Relaxed crystal structures

RhTiSbO6 (P42nm), relaxed in r2SCAN:
{"group": "P4_2nm", "cell": {"a": 4.64, "c": 9.145}, "sites": [["Ti", "2a", 0, 0, 0], ["Rh", "2a", 0, 0, 0.3279], ["Sb", "2a", 0, 0, 0.6627], ["O", "4c", 0.3033, 0.3033, -0.002], ["O", "4c", 0.3095, 0.3095, 0.3309], ["O", "4c", 0.3028, 0.3028, 0.6548]]}

TiIrSbO6 (P42nm), relaxed in r2SCAN:
{"group": "P4_2nm", "cell": {"a": 4.655, "c": 9.178}, "sites": [["Ti", "2a", 0, 0, 0], ["Ir", "2a", 0, 0, 0.3268], ["Sb", "2a", 0, 0, 0.6628], ["O", "4c", 0.3039, 0.3039, -0.0023], ["O", "4c", 0.3098, 0.3098, 0.3309], ["O", "4c", 0.3015, 0.3015, 0.6539]]}

Pd2TiO6 (P42/mnm), relaxed in r2SCAN:
{"group": "P4_2/mnm", "cell": {"a": 4.557, "c": 9.156}, "sites": [["Pd", "4e", 0, 0, 0.3323], ["Ti", "2a", 0, 0, 0], ["O", "4f", 0.3055, 0.3055, 0], ["O", "8j", 0.3065, 0.3065, 0.339]]}

Pd2TiO6 (Pnnm), relaxed in r2SCAN:
{"group": "Pnnm", "cell": {"a": 4.505, "b": 4.604, "c": 9.15}, "sites": [["Ti", "2a", 0, 0, 0], ["Pd", "4e", 0, 0, 0.3322], ["O", "4g", 0.2917, 0.3187, 0], ["O", "8h", 0.2934, 0.3191, 0.339]]}

Mn2TiO6 (P-31m), relaxed in r2SCAN:
{"group": "P-31m", "cell": {"a": 5.007, "c": 4.74}, "sites": [["Ti", "1a", 0, 0, 0], ["Mn", "2c", "1/3", "2/3", 0], ["O", "6k", 0.3416, 0, 0.2013]]}

Pt2TiO6 (Pnn2), relaxed in r2SCAN:
{"group": "Pnn2", "cell": {"a": 13.484, "b": 4.604, "c": 3.091}, "sites": [["Ti", "2a", 0, 0, 0.035], ["Pt", "4c", 0.3326, 0.0006, 0.0144], ["O", "4c", 0.0946, 0.3242, 0.014], ["O", "4c", 0.4308, 0.3264, 0.0144], ["O", "4c", 0.7537, 0.3515, 0.0145]]}

Pt2TiO6 (P-31m), relaxed in r2SCAN:
{"group": "P-31m", "cell": {"a": 5.119, "c": 4.179}, "sites": [["Ti", "1a", 0, 0, 0], ["Pt", "2d", "1/3", "2/3", 0.5], ["O", "6k", 0.3314, 0, 0.2507]]}
